Relaxed point defects in Sc3Zr5N8 (R-3m)

Each is one defect in a periodic cell, named by the atoms that it adds and removes. Nearby atoms may have rearranged, and its site needn't be the most stable one. Unless it was free, the lattice is the bulk crystal's, which may come from another functional.

One interstitial N atom (N33Sc12Zr20), relaxed in r2SCAN with the lattice free:
65
Lattice="6.4738 3.7376 -5.2923 0.0021 7.4727 5.293 6.4726 -3.7345 5.293" pbc="T T T"
N 8.113 0.946 -1.315
N 6.488 3.736 -1.317
N 8.091 6.526 -1.333
Zr 9.71 0.01 -0.007
Zr 4.857 2.783 0
Zr 8.101 2.796 -0.007
Zr 6.474 5.609 -0.012
N 4.858 6.538 0.699
N 1.63 -0.915 1.323
N 4.864 -0.93 1.319
N 8.084 -0.921 1.323
N 3.233 1.841 1.317
N 0.007 1.855 1.313
N 6.482 1.854 1.323
N 9.699 1.861 1.289
N 8.086 4.665 1.3
N 4.844 4.353 1.419
N 6.756 7.634 1.424
Zr 3.253 -1.86 2.639
Sc 6.462 -1.859 2.646
Zr 9.684 -1.867 2.648
Sc 1.621 0.931 2.633
Sc 4.858 0.918 2.646
Sc 8.089 0.932 2.639
Sc 11.331 0.944 2.617
Sc 3.239 3.705 2.646
Zr 6.463 3.713 2.648
Sc 9.72 3.733 2.617
Sc 8.11 6.557 2.639
Sc 6.5 9.345 2.639
Sc 4.859 6.538 2.674
N 11.315 2.794 3.653
N 6.488 0.008 3.949
N 8.07 -2.796 3.965
N 3.226 0.01 3.951
N 9.707 0.012 3.97
N 4.851 2.78 3.965
N 8.102 2.793 3.97
N 3.251 5.61 3.969
N 6.462 5.604 3.953
N 9.719 5.616 3.976
N 12.937 5.609 3.96
N 4.851 8.394 3.953
Zr 6.48 -3.72 5.286
Zr 4.864 -0.93 5.271
Zr 8.081 -0.939 5.287
Zr 3.256 1.864 5.286
Zr 6.465 1.86 5.287
Zr 9.707 1.866 5.279
Zr 1.622 4.67 5.294
Zr 4.855 4.667 5.287
Zr 8.078 4.68 5.293
Zr 11.334 4.667 5.281
Zr 3.236 7.471 5.287
Zr 6.474 7.471 5.288
N 4.85 0.944 6.606
N 8.106 0.941 6.594
N 3.262 3.734 6.616
N 6.451 3.744 6.61
N 11.322 6.535 6.593
N 9.431 3.883 6.712
Zr 6.457 -0.01 7.91
Sc 4.856 2.803 7.926
Sc 8.068 2.818 7.939
N 4.861 4.654 9.244
